Relaxed point defects in LaBi15W8O48 (P1)

Each is one defect in a periodic cell, named by the atoms that it adds and removes. Nearby atoms may have rearranged, and its site needn't be the most stable one. Unless it was free, the lattice is the bulk crystal's, which may come from another functional.

One O vacancy (Bi30La2O95W16, charge +2), loosely relaxed in r2SCAN+rVV10:
143
Lattice="-10.8528 0.0069 -0.0082 -0.0083 -0.0165 -10.8533 0.0105 -16.3984 -0.0247" pbc="T T T"
W -8.112 -4.109 -10.852
W -2.704 -4.126 -10.849
O -0.248 -10.442 -10.567
O -5.143 -14.109 -10.495
O -10.508 -14.038 -10.47
O -5.763 -10.489 -10.528
O -3.123 -5.922 -10.482
O -7.832 -2.315 -10.458
O -8.49 -5.932 -10.446
O -2.39 -2.331 -10.428
O -7.063 -12.517 -9.593
O -1.616 -12.489 -9.614
O -1.314 -16.39 -9.46
O -4.084 -8.294 -9.533
O -9.548 -8.221 -9.489
O -1.4 -8.158 -9.509
O -9.803 -3.835 -9.549
O -4.379 -3.827 -9.534
O -6.74 -16.393 -9.442
O -9.466 -0.04 -9.422
O -4.03 -0.033 -9.432
O -6.788 -8.241 -9.296
O -4.294 -12.029 -9.096
O -9.669 -11.94 -9.076
O -7.042 -4.356 -9.013
O -1.597 -4.418 -9.021
Bi -5.411 -9.648 -8.412
Bi -8.308 -6.881 -8.328
Bi -2.859 -6.919 -8.311
Bi -5.321 -15.163 -8.206
Bi -10.753 -15.149 -8.223
W -8.147 -12.308 -8.168
W -2.725 -12.296 -8.207
Bi -0.142 -9.438 -8.237
Bi -8.045 -1.287 -8.19
Bi -2.619 -1.289 -8.202
W -5.48 -4.093 -8.141
W -0.043 -4.115 -8.144
O -8.461 -14.102 -7.803
O -2.979 -14.091 -7.803
O -7.697 -10.515 -7.761
O -2.396 -10.487 -7.842
O -10.441 -5.912 -7.835
O -5.07 -5.883 -7.791
O -5.741 -2.281 -7.716
O -0.33 -2.322 -7.716
O -6.473 -12.658 -6.88
O -1.05 -12.544 -6.902
O -9.368 -8.265 -6.769
O -4.185 -8.255 -6.763
O -1.353 -8.146 -6.779
O -9.228 -3.83 -6.816
O -3.793 -3.824 -6.819
O -6.809 -16.373 -6.737
O -1.374 -16.394 -6.736
O -9.529 -0.028 -6.717
O -4.102 -0.033 -6.712
O -3.838 -12.047 -6.387
O -9.229 -12.055 -6.333
O -1.155 -4.426 -6.329
O -6.56 -4.34 -6.313
Bi -10.657 -6.955 -5.561
Bi -2.787 -15.16 -5.498
Bi -8.221 -15.139 -5.506
W -5.372 -12.337 -5.489
W 0.005 -12.317 -5.474
Bi -2.61 -9.435 -5.545
Bi -5.181 -6.831 -5.454
Bi -5.533 -1.292 -5.493
Bi -0.079 -1.282 -5.479
W -8.112 -4.089 -5.427
W -2.681 -4.074 -5.434
La -8.274 -9.888 -5.345
O -5.882 -10.567 -5.171
O -0.212 -10.466 -5.191
O -10.569 -14.093 -5.051
O -8.503 -5.886 -5.084
O -3.182 -5.897 -5.094
O -5.094 -14.13 -5.032
O -7.834 -2.276 -5.008
O -2.395 -2.291 -5.039
O -7.083 -12.626 -4.169
O -1.623 -12.468 -4.193
O -6.8 -8.199 -4.185
O -4.075 -8.174 -4.066
O -1.395 -8.166 -4.059
O -9.798 -3.81 -4.121
O -4.368 -3.794 -4.111
O -6.74 -16.362 -4.02
O -1.311 -16.394 -4.016
O -9.541 -8.266 -4.041
O -9.461 -0.016 -3.996
O -4.024 -0.037 -3.994
O -9.689 -12.016 -3.679
O -4.291 -12.03 -3.67
O -1.61 -4.382 -3.624
O -7.024 -4.349 -3.601
Bi -5.552 -9.436 -2.866
Bi -8.198 -6.99 -2.868
Bi -10.761 -15.148 -2.779
Bi -5.307 -15.136 -2.809
W -8.161 -12.326 -2.759
W -2.743 -12.27 -2.78
Bi -0.137 -9.438 -2.775
Bi -2.783 -6.902 -2.795
Bi -8.04 -1.274 -2.774
Bi -2.619 -1.286 -2.756
W -5.47 -4.089 -2.719
W -0.049 -4.117 -2.728
O -7.78 -10.47 -2.579
O -2.944 -14.075 -2.361
O -2.394 -10.475 -2.414
O -10.501 -5.896 -2.416
O -5.062 -5.895 -2.416
O -8.469 -14.09 -2.291
O -5.754 -2.29 -2.273
O -0.321 -2.317 -2.266
O -1.007 -12.49 -1.461
O -6.503 -12.486 -1.439
O -9.5 -8.231 -1.376
O -6.728 -8.194 -1.393
O -4.015 -8.215 -1.356
O -1.335 -8.143 -1.352
O -9.235 -3.876 -1.376
O -3.814 -3.839 -1.377
O -6.799 -16.368 -1.306
O -1.376 -16.395 -1.304
O -9.534 -0.023 -1.277
O -4.084 -0.027 -1.289
O -3.834 -12.05 -0.959
O -9.19 -11.917 -0.919
O -6.572 -4.398 -0.899
O -1.169 -4.412 -0.911
Bi -5.364 -6.965 -0.154
Bi -10.728 -6.902 -0.156
Bi -8.212 -15.146 -0.06
Bi -2.773 -15.149 -0.076
W -5.364 -12.315 -0.051
W -10.79 -12.241 -0.057
La -8.134 -9.666 -0.074
Bi -2.601 -9.451 -0.129
Bi -5.513 -1.274 -0.068
Bi -0.083 -1.304 -0.058

One La vacancy (Bi30LaO96W16, charge -3), loosely relaxed in r2SCAN+rVV10:
143
Lattice="-10.8528 0.0069 -0.0082 -0.0083 -0.0165 -10.8533 0.0105 -16.3984 -0.0247" pbc="T T T"
W -2.694 -4.079 -10.854
La -8.144 -9.748 -10.828
O -5.826 -10.605 -10.577
O -0.245 -10.525 -10.599
O -8.525 -5.881 -10.591
O -10.566 -14.156 -10.515
O -5.11 -14.187 -10.485
O -3.057 -5.855 -10.478
O -2.407 -2.25 -10.453
O -7.813 -2.283 -10.447
O -7.101 -12.711 -9.635
O -1.637 -12.546 -9.617
O -9.797 -3.799 -9.573
O -4.381 -3.75 -9.573
O -6.735 -16.373 -9.466
O -1.297 -16.377 -9.455
O -6.793 -8.192 -9.456
O -9.54 -8.266 -9.441
O -4.102 -8.26 -9.437
O -1.388 -8.21 -9.43
O -9.449 -0.028 -9.446
O -4.031 -0.048 -9.431
O -9.746 -12.161 -9.081
O -4.304 -12.119 -9.083
O -7.024 -4.355 -9.055
O -1.621 -4.277 -9.016
Bi -5.313 -15.132 -8.256
O -7.806 -10.502 -8.282
Bi -10.725 -15.121 -8.249
W -8.16 -12.32 -8.211
W -2.744 -12.317 -8.197
Bi -2.833 -6.954 -8.198
W -5.465 -4.093 -8.175
W -0.043 -4.079 -8.159
Bi -8.036 -1.284 -8.232
Bi -2.595 -1.283 -8.229
Bi -5.611 -9.445 -8.087
Bi -0.056 -9.435 -8.07
Bi -8.221 -7.033 -8.104
O -5.011 -5.858 -7.909
O -2.972 -14.156 -7.803
O -2.41 -10.54 -7.836
O -10.553 -5.841 -7.846
O -8.405 -14.151 -7.746
O -5.753 -2.277 -7.722
O -0.284 -2.245 -7.724
O -1.06 -12.582 -6.88
O -6.533 -12.426 -6.898
O -6.807 -16.387 -6.751
O -9.555 -8.207 -6.801
O -6.711 -8.079 -6.83
O -9.216 -3.814 -6.84
O -3.805 -3.815 -6.821
O -1.377 -16.359 -6.744
O -4.051 -8.223 -6.706
O -1.371 -8.203 -6.708
O -9.531 -0.025 -6.724
O -4.104 -0.031 -6.731
O -3.839 -12.141 -6.39
O -9.263 -11.988 -6.442
O -6.564 -4.378 -6.362
O -1.14 -4.3 -6.331
Bi -2.812 -15.104 -5.562
Bi -8.216 -15.11 -5.549
W -10.784 -12.26 -5.51
W -5.399 -12.265 -5.483
Bi -2.67 -9.468 -5.457
Bi -10.687 -6.983 -5.47
Bi -5.457 -6.992 -5.451
W -8.106 -4.105 -5.453
Bi -5.519 -1.282 -5.518
Bi -0.106 -1.277 -5.514
W -2.686 -4.085 -5.431
O -0.383 -10.515 -5.15
O -10.494 -14.08 -5.07
O -5.18 -14.124 -5.098
O -5.561 -10.499 -5.087
O -8.483 -5.898 -5.138
O -3.035 -5.854 -5.048
O -7.807 -2.298 -5.021
O -2.405 -2.256 -5.017
O -1.631 -12.584 -4.171
O -7.07 -12.52 -4.194
O -9.776 -3.833 -4.132
O -4.364 -3.783 -4.126
O -6.724 -16.378 -4.036
O -1.305 -16.349 -4.043
O -9.602 -8.16 -3.963
O -4.081 -8.217 -4.021
O -1.423 -8.206 -4.022
O -6.726 -8.085 -3.974
O -9.451 -0.019 -4.021
O -4.021 -0.015 -4.025
O -4.299 -12.17 -3.64
O -9.728 -12.029 -3.647
O -7.004 -4.373 -3.628
O -1.593 -4.299 -3.592
Bi -5.303 -15.108 -2.853
Bi -10.732 -15.103 -2.843
W -8.163 -12.29 -2.794
W -2.73 -12.329 -2.771
Bi -5.591 -9.471 -2.82
Bi -0.055 -9.455 -2.805
Bi -8.206 -7.016 -2.775
Bi -2.821 -6.934 -2.783
Bi -8.038 -1.261 -2.795
Bi -2.597 -1.262 -2.808
W -5.457 -4.093 -2.729
W -0.029 -4.08 -2.717
O -8.434 -14.105 -2.376
O -7.77 -10.534 -2.354
O -2.402 -10.542 -2.417
O -5.022 -5.864 -2.406
O -2.965 -14.153 -2.328
O -10.539 -5.838 -2.338
O -5.753 -2.277 -2.305
O -0.294 -2.248 -2.314
O -6.463 -12.634 -1.476
O -1.033 -12.573 -1.464
O -9.203 -3.765 -1.42
O -3.79 -3.793 -1.401
O -6.805 -16.359 -1.33
O -1.369 -16.362 -1.324
O -9.503 -8.261 -1.317
O -6.748 -8.2 -1.321
O -4.025 -8.237 -1.29
O -1.324 -8.193 -1.309
O -9.526 -0.013 -1.313
O -4.099 -0.023 -1.307
O -9.21 -12.06 -0.903
O -3.821 -12.107 -0.927
O -6.556 -4.354 -0.92
O -1.134 -4.289 -0.888
Bi -8.219 -15.115 -0.116
Bi -2.796 -15.121 -0.113
W -5.381 -12.352 -0.061
W -10.814 -12.313 -0.053
Bi -10.707 -6.963 -0.06
Bi -5.519 -1.267 -0.095
Bi -0.096 -1.268 -0.091
Bi -2.593 -9.459 -0.049
Bi -5.401 -7.012 -0.047
W -8.106 -4.089 -0.026

One La vacancy (Bi30LaO96W16, charge -2, atomic moments summing to 0.9 μB), loosely relaxed in r2SCAN+rVV10:
143
Lattice="-10.8528 0.0069 -0.0082 -0.0083 -0.0165 -10.8533 0.0105 -16.3984 -0.0247" pbc="T T T"
La -8.153 -9.762 -10.868
W -8.102 -4.116 -10.859
W -2.687 -4.093 -10.849
O -5.83 -10.584 -10.555
O -0.245 -10.525 -10.561
O -10.571 -14.152 -10.525
O -5.101 -14.164 -10.477
O -8.53 -5.895 -10.504
O -3.057 -5.872 -10.472
O -7.779 -2.313 -10.426
O -2.4 -2.275 -10.431
O -7.106 -12.697 -9.634
O -1.647 -12.549 -9.615
O -9.786 -3.779 -9.565
O -4.385 -3.78 -9.564
O -6.73 -16.374 -9.461
O -9.573 -8.282 -9.471
O -6.834 -8.156 -9.477
O -1.292 -16.375 -9.446
O -4.134 -8.271 -9.446
O -1.41 -8.22 -9.449
O -9.441 -0.027 -9.442
O -4.029 -0.043 -9.426
O -9.754 -12.175 -9.072
O -4.308 -12.092 -9.072
O -7.031 -4.401 -9.016
O -1.59 -4.317 -9.01
O -7.826 -10.487 -8.293
Bi -10.718 -15.119 -8.242
Bi -5.315 -15.129 -8.246
W -8.163 -12.311 -8.208
W -2.748 -12.318 -8.193
Bi -8.31 -7.065 -8.175
Bi -2.855 -6.961 -8.219
W -5.461 -4.104 -8.158
W -0.023 -4.062 -8.153
Bi -8.029 -1.275 -8.211
Bi -2.599 -1.269 -8.214
Bi -0.116 -9.469 -8.109
Bi -5.644 -9.41 -8.116
O -5 -5.864 -7.861
O -10.432 -5.841 -7.86
O -2.981 -14.151 -7.806
O -2.389 -10.537 -7.834
O -8.388 -14.141 -7.735
O -5.75 -2.291 -7.715
O -0.274 -2.249 -7.723
O -1.061 -12.593 -6.877
O -6.528 -12.4 -6.904
O -6.76 -7.984 -6.864
O -9.573 -8.22 -6.836
O -9.2 -3.79 -6.827
O -3.786 -3.812 -6.82
O -6.799 -16.389 -6.743
O -1.367 -16.351 -6.738
O -4.09 -8.23 -6.712
O -1.386 -8.207 -6.722
O -9.521 -0.018 -6.719
O -4.098 -0.029 -6.727
O -3.832 -12.131 -6.386
O -9.267 -11.982 -6.439
O -6.554 -4.385 -6.337
O -1.121 -4.339 -6.342
Bi -2.809 -15.102 -5.556
Bi -8.203 -15.102 -5.544
W -10.786 -12.265 -5.509
W -5.397 -12.259 -5.487
Bi -2.686 -9.475 -5.466
Bi -10.706 -6.994 -5.476
Bi -5.428 -6.938 -5.455
Bi -5.513 -1.282 -5.505
Bi -0.092 -1.257 -5.492
W -8.099 -4.1 -5.438
W -2.666 -4.089 -5.436
O -10.484 -14.081 -5.065
O -5.19 -14.119 -5.112
O -5.555 -10.491 -5.087
O -0.404 -10.523 -5.144
O -8.503 -5.888 -5.125
O -3.036 -5.86 -5.055
O -7.79 -2.295 -5.003
O -2.386 -2.272 -5.014
O -1.635 -12.6 -4.165
O -7.073 -12.513 -4.199
O -9.765 -3.815 -4.116
O -4.356 -3.793 -4.121
O -6.716 -16.381 -4.026
O -1.3 -16.345 -4.036
O -9.605 -8.184 -3.996
O -4.08 -8.203 -4.031
O -1.424 -8.209 -4.04
O -6.728 -8.076 -4.021
O -9.446 -0.017 -4.014
O -4.014 -0.009 -4.019
O -4.306 -12.18 -3.64
O -9.734 -12.027 -3.643
O -6.999 -4.387 -3.615
O -1.576 -4.318 -3.596
Bi -5.593 -9.463 -2.858
Bi -10.723 -15.097 -2.836
Bi -5.304 -15.106 -2.847
W -8.164 -12.284 -2.8
W -2.736 -12.329 -2.772
Bi -0.069 -9.479 -2.838
Bi -8.224 -7.028 -2.814
Bi -2.812 -6.932 -2.794
Bi -8.031 -1.262 -2.788
Bi -2.595 -1.251 -2.796
W -5.449 -4.1 -2.726
W -0.022 -4.079 -2.711
O -8.428 -14.099 -2.375
O -7.774 -10.524 -2.37
O -2.408 -10.534 -2.439
O -5.011 -5.875 -2.399
O -2.967 -14.145 -2.306
O -10.51 -5.849 -2.344
O -5.753 -2.295 -2.286
O -0.288 -2.26 -2.298
O -6.472 -12.612 -1.465
O -1.042 -12.548 -1.457
O -9.194 -3.791 -1.396
O -3.783 -3.802 -1.392
O -6.795 -16.36 -1.322
O -1.368 -16.362 -1.317
O -9.507 -8.264 -1.341
O -6.751 -8.186 -1.349
O -4.025 -8.236 -1.305
O -1.331 -8.21 -1.329
O -9.521 -0.011 -1.306
O -4.094 -0.018 -1.303
O -3.83 -12.08 -0.927
O -9.218 -12.047 -0.905
O -6.554 -4.395 -0.905
O -1.13 -4.316 -0.888
Bi -8.211 -15.116 -0.114
Bi -2.79 -15.111 -0.107
W -5.386 -12.336 -0.055
Bi -2.618 -9.466 -0.075
Bi -10.741 -6.966 -0.115
Bi -5.397 -6.99 -0.099
Bi -5.504 -1.262 -0.081
Bi -0.092 -1.257 -0.077
W -10.817 -12.313 -0.048

One Bi vacancy (Bi29La2O96W16, charge -3), loosely relaxed in r2SCAN+rVV10:
143
Lattice="-10.8528 0.0069 -0.0082 -0.0083 -0.0165 -10.8533 0.0105 -16.3984 -0.0247" pbc="T T T"
Bi -2.788 -15.136 -10.857
W -2.684 -4.113 -10.859
O -10.548 -14.041 -10.555
O -5.829 -10.503 -10.595
O -0.2 -10.405 -10.623
O -8.479 -5.969 -10.565
O -5.134 -14.065 -10.469
O -3.093 -5.913 -10.477
O -2.374 -2.328 -10.477
O -7.837 -2.358 -10.421
O -7.132 -12.539 -9.658
O -1.608 -12.373 -9.656
O -9.8 -3.932 -9.595
O -4.374 -3.824 -9.554
O -9.538 -8.259 -9.466
O -6.789 -8.189 -9.47
O -4.096 -8.244 -9.49
O -1.406 -8.173 -9.484
O -6.735 -16.367 -9.406
O -1.334 -16.356 -9.443
O -9.485 -0.009 -9.388
O -4.024 -0.035 -9.43
O -9.736 -12.013 -9.083
O -4.281 -11.943 -9.139
O -7.021 -4.465 -9.048
O -1.602 -4.388 -9.024
Bi -2.845 -6.893 -8.273
W -8.176 -12.31 -8.21
W -2.75 -12.295 -8.241
Bi -5.527 -9.462 -8.214
Bi -0.147 -9.458 -8.209
Bi -8.222 -7.008 -8.218
W -5.479 -4.114 -8.164
W -0.028 -4.134 -8.163
Bi -10.834 -15.172 -8.092
Bi -5.225 -15.184 -8.088
O -2.978 -14.101 -8.103
Bi -8.049 -1.246 -8.148
O -7.8 -10.466 -7.957
Bi -2.63 -1.207 -8.044
O -2.391 -10.477 -7.783
O -10.516 -5.928 -7.79
O -5.038 -5.913 -7.822
O -5.83 -2.339 -7.775
O -0.213 -2.346 -7.754
O -8.426 -14.073 -7.749
O -1.036 -12.569 -6.927
O -6.495 -12.489 -6.931
O -9.182 -3.899 -6.853
O -9.5 -8.275 -6.784
O -6.738 -8.197 -6.792
O -4.039 -8.23 -6.755
O -1.336 -8.157 -6.756
O -3.812 -3.819 -6.82
O -4.152 -0.162 -6.808
O -1.299 -0.014 -6.766
O -9.486 -16.384 -6.695
O -6.807 -16.376 -6.689
O -3.836 -12.187 -6.438
O -9.231 -11.947 -6.357
O -6.543 -4.396 -6.322
O -1.152 -4.367 -6.335
Bi -10.703 -6.94 -5.55
W -5.378 -12.353 -5.513
W -10.841 -12.299 -5.507
La -8.108 -9.746 -5.475
Bi -2.611 -9.467 -5.547
Bi -5.39 -6.973 -5.534
Bi -5.415 -1.24 -5.451
Bi -8.167 -15.123 -5.449
W -8.099 -4.122 -5.438
W -2.691 -4.093 -5.434
Bi -0.135 -1.221 -5.442
O -5.742 -10.533 -5.17
O -0.286 -10.465 -5.189
O -5.378 -14.126 -5.064
O -10.468 -14.046 -5.066
O -8.47 -5.939 -5.103
O -3.084 -5.876 -5.064
O -7.867 -2.335 -4.992
O -2.408 -2.285 -5.029
O -7.166 -12.462 -4.242
O -1.611 -12.5 -4.203
O -9.525 -8.282 -4.055
O -6.784 -8.207 -4.053
O -4.099 -8.215 -4.053
O -1.397 -8.158 -4.061
O -9.807 -3.889 -4.146
O -4.369 -3.792 -4.113
O -9.423 -16.385 -3.999
O -6.756 -16.373 -4.001
O -4.128 -0.15 -3.927
O -1.241 -0.054 -3.907
O -4.296 -12.137 -3.707
O -9.749 -11.98 -3.636
O -7.016 -4.387 -3.601
O -1.604 -4.333 -3.595
Bi -5.247 -15.137 -2.854
Bi -10.816 -15.147 -2.788
W -8.187 -12.28 -2.776
W -2.734 -12.304 -2.81
Bi -5.515 -9.453 -2.782
Bi -0.145 -9.45 -2.799
Bi -8.217 -7.003 -2.812
Bi -2.836 -6.897 -2.837
Bi -8.05 -1.256 -2.751
Bi -2.632 -1.247 -2.798
W -5.466 -4.098 -2.716
W -0.03 -4.119 -2.717
O -2.425 -10.483 -2.471
O -7.79 -10.447 -2.512
O -10.51 -5.914 -2.392
O -5.046 -5.901 -2.423
O -8.429 -14.058 -2.328
O -2.916 -14.073 -2.299
O -5.772 -2.312 -2.259
O -0.23 -2.338 -2.231
O -6.48 -12.506 -1.498
O -1.01 -12.441 -1.501
O -9.504 -8.252 -1.376
O -6.726 -8.181 -1.377
O -9.164 -3.893 -1.43
O -3.791 -3.853 -1.399
O -6.807 -16.358 -1.284
O -1.371 -16.359 -1.262
O -4.029 -8.226 -1.327
O -1.342 -8.152 -1.342
O -9.539 -0.002 -1.265
O -4.078 0.001 -1.241
O -3.838 -12.014 -0.988
O -9.189 -11.936 -0.913
O -6.529 -4.411 -0.894
O -1.139 -4.421 -0.902
W -5.376 -12.283 -0.086
W -10.814 -12.238 -0.073
Bi -2.601 -9.44 -0.1
Bi -5.383 -6.965 -0.103
Bi -10.701 -6.928 -0.128
Bi -8.233 -15.126 -0.043
La -8.138 -9.705 -0.041
W -8.088 -4.137 -0.015
Bi -0.117 -1.259 -0.006
Bi -5.504 -1.228 -0.019

One Bi vacancy (Bi29La2O96W16, charge -2, atomic moments summing to 0.9 μB), loosely relaxed in r2SCAN+rVV10:
143
Lattice="-10.8528 0.0069 -0.0082 -0.0083 -0.0165 -10.8533 0.0105 -16.3984 -0.0247" pbc="T T T"
W -8.1 -4.146 -10.861
W -2.7 -4.119 -10.837
O -5.832 -10.516 -10.596
O -0.19 -10.412 -10.618
O -8.491 -5.953 -10.552
O -5.13 -14.078 -10.457
O -10.544 -14.045 -10.528
O -3.108 -5.903 -10.492
O -7.829 -2.343 -10.417
O -2.385 -2.331 -10.339
O -7.131 -12.552 -9.654
O -1.611 -12.378 -9.657
O -9.803 -3.9 -9.57
O -4.395 -3.826 -9.554
O -1.3 -16.332 -9.454
O -9.542 -8.261 -9.464
O -6.791 -8.196 -9.47
O -4.096 -8.242 -9.491
O -1.41 -8.18 -9.481
O -9.447 -16.4 -9.43
O -6.706 -16.361 -9.415
O -3.985 -0.059 -9.438
O -9.732 -12.015 -9.075
O -4.283 -11.954 -9.131
O -7.031 -4.452 -9.037
O -1.603 -4.44 -9.018
Bi -2.844 -6.912 -8.252
W -8.17 -12.31 -8.207
W -2.75 -12.308 -8.24
Bi -5.525 -9.465 -8.211
Bi -0.147 -9.467 -8.206
Bi -8.22 -7.018 -8.213
W -5.488 -4.112 -8.156
W -0.041 -4.149 -8.156
Bi -8.024 -1.245 -8.167
Bi -5.207 -15.201 -8.125
Bi -10.768 -15.141 -8.123
O -2.974 -14.113 -8.096
Bi -2.543 -1.151 -8.1
O -7.793 -10.472 -7.954
O -2.392 -10.494 -7.767
O -10.505 -5.924 -7.785
O -5.033 -5.899 -7.807
O -5.83 -2.334 -7.755
O -0.349 -2.335 -7.785
O -8.438 -14.079 -7.744
O -1.024 -12.59 -6.932
O -6.491 -12.508 -6.936
O -1.272 -16.381 -6.804
O -9.503 -8.284 -6.781
O -6.736 -8.2 -6.791
O -4.042 -8.229 -6.754
O -1.344 -8.166 -6.756
O -9.226 -3.833 -6.837
O -3.792 -3.785 -6.835
O -4.107 -0.226 -6.833
O -9.471 -16.39 -6.707
O -6.769 -16.369 -6.699
O -3.832 -12.21 -6.43
O -9.231 -11.943 -6.349
O -6.571 -4.392 -6.326
O -1.147 -4.374 -6.324
Bi -8.154 -15.123 -5.455
W -5.376 -12.362 -5.513
W -10.84 -12.304 -5.507
La -8.097 -9.749 -5.475
Bi -2.618 -9.484 -5.547
Bi -10.712 -6.957 -5.538
Bi -5.393 -6.973 -5.529
W -8.122 -4.109 -5.438
W -2.689 -4.085 -5.434
Bi -5.444 -1.281 -5.445
Bi -0.119 -1.209 -5.44
O -5.729 -10.54 -5.181
O -0.315 -10.481 -5.181
O -10.453 -14.051 -5.057
O -5.394 -14.139 -5.066
O -8.496 -5.917 -5.108
O -3.098 -5.863 -5.067
O -7.853 -2.324 -4.986
O -2.394 -2.28 -5.021
O -7.172 -12.451 -4.248
O -1.614 -12.533 -4.199
O -9.527 -8.289 -4.053
O -6.787 -8.209 -4.051
O -4.104 -8.208 -4.051
O -1.4 -8.167 -4.062
O -9.807 -3.861 -4.128
O -4.372 -3.775 -4.113
O -9.43 -16.389 -4.012
O -6.764 -16.384 -4.007
O -4.136 -0.148 -3.961
O -1.241 -0.041 -3.931
O -4.3 -12.159 -3.702
O -9.751 -11.973 -3.628
O -7.015 -4.386 -3.603
O -1.608 -4.333 -3.586
Bi -5.263 -15.141 -2.875
Bi -10.812 -15.132 -2.81
W -8.187 -12.28 -2.777
W -2.735 -12.315 -2.81
Bi -5.512 -9.452 -2.779
Bi -0.151 -9.459 -2.798
Bi -8.222 -7.009 -2.805
Bi -2.831 -6.898 -2.838
Bi -8.061 -1.26 -2.758
Bi -2.634 -1.241 -2.835
W -5.47 -4.091 -2.717
W -0.038 -4.11 -2.708
O -7.784 -10.455 -2.492
O -2.426 -10.496 -2.484
O -10.518 -5.897 -2.378
O -5.025 -5.877 -2.406
O -8.425 -14.066 -2.346
O -2.914 -14.086 -2.28
O -5.781 -2.301 -2.26
O -0.246 -2.321 -2.228
O -6.473 -12.528 -1.496
O -1.005 -12.448 -1.496
O -9.507 -8.25 -1.375
O -6.728 -8.178 -1.38
O -9.179 -3.873 -1.412
O -3.787 -3.797 -1.379
O -9.528 -16.389 -1.304
O -6.814 -16.362 -1.296
O -1.375 -16.364 -1.268
O -4.033 -8.224 -1.326
O -1.346 -8.158 -1.34
O -4.086 0 -1.253
O -3.834 -12.023 -0.979
O -9.185 -11.956 -0.907
O -6.537 -4.4 -0.892
O -1.15 -4.38 -0.883
Bi -8.22 -15.113 -0.074
Bi -2.781 -15.104 -0.055
W -5.374 -12.29 -0.084
W -10.812 -12.24 -0.068
Bi -2.609 -9.439 -0.097
Bi -5.393 -6.968 -0.1
Bi -10.706 -6.935 -0.122
Bi -5.512 -1.246 -0.058
La -8.142 -9.707 -0.044
Bi -0.085 -1.253 -0.04
